Relaxed point defects in Ga2Al3O8 (C2/m)

Each is one defect in a periodic cell, named by the atoms that it adds and removes. Nearby atoms may have rearranged, and its site needn't be the most stable one. Unless it was free, the lattice is the bulk crystal's, which may come from another functional.

One O vacancy (Al18Ga12O47, net moment 3.7 μB), relaxed in PBEsol:
77
Lattice="-9.7291 0 0.0095 -3.6283 0 9.135 4.8645 8.5864 -0.0048" pbc="T T T"
Ga -3.364 0 0.633
Ga -8.22 2.858 0.66
Ga -3.356 5.728 0.655
O -4.398 1.439 1.112
O -4.28 4.194 1.142
O 0.584 4.393 1.138
O 0.466 7.147 1.107
O -1.565 0 1.163
O -9.117 1.331 1.18
O -6.419 2.837 1.18
O -1.594 2.857 1.211
O -6.459 5.73 1.215
O -1.554 5.749 1.176
O -4.252 7.256 1.175
Al -0.917 1.475 2.274
Al -0.903 4.209 2.27
Al -5.767 4.378 2.275
Al -5.781 7.111 2.279
Al -5.664 1.525 2.4
Al -0.799 7.062 2.395
O -5.132 0 3.242
O -7.258 1.495 3.35
O -2.393 7.092 3.345
O -10.01 0 3.408
O -2.429 1.36 3.392
O -0.232 2.843 3.355
O -5.097 2.915 3.432
O -7.272 4.191 3.379
O -2.407 4.395 3.374
O -5.097 5.744 3.36
O -0.232 5.671 3.427
O 2.435 7.226 3.387
Ga -8.205 0 3.901
Ga -3.284 2.891 3.942
Ga 1.58 5.696 3.937
Al -1.874 0 4.511
Al -6.684 2.884 4.57
Al -1.82 5.702 4.565
Ga -5.172 0 5.144
Ga -10.014 2.86 5.22
Ga -5.149 5.726 5.215
O -3.388 0 5.681
O -6.068 1.508 5.686
O -8.209 2.869 5.719
O -6.074 4.228 5.745
O -1.209 4.359 5.74
O -3.344 5.718 5.714
O -1.204 7.079 5.682
O -8.333 0 5.804
O -10.891 1.288 5.804
O -3.391 2.86 5.782
O -8.255 5.727 5.787
O -6.026 7.299 5.799
Al -7.509 1.405 6.836
Al -2.644 7.181 6.831
Al -2.792 1.486 6.854
Al -2.72 4.231 6.851
Al -7.585 4.355 6.856
Al -7.657 7.1 6.859
Ga -10.023 0 7.136
O -11.83 0 7.897
O -6.891 0 7.903
O -9.074 1.477 7.872
O -2.073 2.855 7.925
O -6.938 5.731 7.93
O -4.209 7.11 7.867
O -4.269 1.347 7.971
O -6.952 2.858 7.964
O -9.117 4.188 7.955
O -4.253 4.398 7.951
O -2.087 5.729 7.959
O 0.595 7.24 7.967
Ga -5.158 2.877 8.495
Ga -0.294 5.709 8.49
Al -13.343 0 9.134
Al -8.545 2.82 9.099
Al -3.681 5.767 9.095
